Relaxed crystal structures

ZnSiO3 (Pnma), relaxed in r2SCAN:
{"group": "Pbnm", "cell": {"a": 4.811, "b": 4.91, "c": 6.988}, "sites": [["Zn", "4c", 0.5085, 0.5367, 0.25], ["Si", "4b", 0.5, 0, 0.5], ["O", "4c", 0.101, 0.4645, 0.25], ["O", "8d", 0.1975, 0.2026, 0.5523]]}

ZnSiO3 (Pnma), relaxed in PBE0:
{"group": "Pbnm", "cell": {"a": 4.807, "b": 4.906, "c": 6.979}, "sites": [["Zn", "4c", 0.5083, 0.5366, 0.25], ["Si", "4b", 0.5, 0, 0.5], ["O", "4c", 0.1, 0.465, 0.25], ["O", "8d", 0.1978, 0.2028, 0.5518]]}

ZnSiO3 (R3c), relaxed in r2SCAN:
{"group": "R3c", "cell": {"a": 4.844, "c": 12.359}, "sites": [["Zn", "6a", 0, 0, 0.28], ["Si", "6a", 0, 0, 0.0147], ["O", "18b", 0.0689, 0.337, 0.0933]]}

ZnSi2O5 (Pnnm), relaxed in r2SCAN:
{"group": "Pnnm", "cell": {"a": 7.901, "b": 8.126, "c": 5.454}, "sites": [["Si", "4e", 0, 0, 0.2357], ["Zn", "4g", 0.3619, 0.1345, 0.5], ["Si", "4g", 0.2296, 0.2513, 0], ["O", "4g", 0.4151, 0.3829, 0.5], ["O", "4g", 0.4175, 0.3724, 0], ["O", "4g", 0.1013, 0.3959, 0], ["O", "8h", 0.1957, 0.1302, 0.2354]]}
